Relaxed crystal structures

Ba2PrTaO6 (C2/m), relaxed in r2SCAN:
{"group": "C2/m", "cell": {"a": 10.512, "b": 6.083, "c": 6.141, "beta": 125.24}, "sites": [["Ba", "4i", 0.2484, 0, 0.7426], ["Pr", "2a", 0, 0, 0], ["Ta", "2d", 0, 0.5, 0.5], ["O", "4i", 0.2724, 0, 0.2046], ["O", "8j", 0.0368, 0.2686, 0.3104]]}

LuTaO4 (C2/c), relaxed in PBEsol:
{"group": "I2/a", "cell": {"a": 5.224, "b": 10.783, "c": 5.01, "beta": 95.57}, "sites": [["Lu", "4e", 0.25, 0.1181, 0], ["Ta", "4e", 0.25, 0.6478, 0], ["O", "8f", 0.0039, 0.7191, 0.2243], ["O", "8f", 0.9107, 0.462, 0.2508]]}

PaTaO5 (C2/c), relaxed in r2SCAN:
{"group": "C2/c", "cell": {"a": 8.871, "b": 6.5, "c": 7.63, "beta": 115.41}, "sites": [["Pa", "4e", 0, 0.5418, 0.25], ["Ta", "4a", 0, 0, 0], ["O", "4e", 0, 0.9211, 0.25], ["O", "8f", 0.9893, 0.2998, 0.0325], ["O", "8f", 0.2464, 0.0234, 0.1267]]}
